Relaxed structures: Sr2SbF

In Sr2SbF, every F atom was replaced by H or Cl. Each began in the structure of Sr2SbF, and the atoms and the lattice relaxed within its symmetry.

Sr2SbH (P4/mmm), held on the lattice of Sr2SbF, relaxed in PBEsol (GPAW):
{"group": "P4/mmm", "cell": {"a": 5.128, "c": 4.363}, "sites": [["H", "1a", 0, 0, 0], ["Sb", "1d", 0.5, 0.5, 0.5], ["Sr", "2f", 0, 0.5, 0]]}
